Relaxed point defects in DyMg3 (Fm-3m)

Each is one defect in a periodic cell, named by the atoms that it adds and removes. Nearby atoms may have rearranged, and its site needn't be the most stable one. Unless it was free, the lattice is the bulk crystal's, which may come from another functional.

One interstitial H atom (Dy2HMg6), relaxed in r2SCAN with the lattice free:
9
Lattice="-3.6772 0.0699 3.6982 3.6772 -0.0699 3.6982 -0.139 7.1587 0" pbc="T T T"
Mg -0.118 3.579 0.087
Mg 1.786 1.825 1.857
Mg -1.891 1.895 2.016
Mg -1.961 5.474 2.168
Mg 0.013 0.141 3.785
Dy 0.095 3.746 3.785
H 1.716 5.404 3.785
Dy 3.338 7.063 3.785
Mg -1.961 5.474 5.403
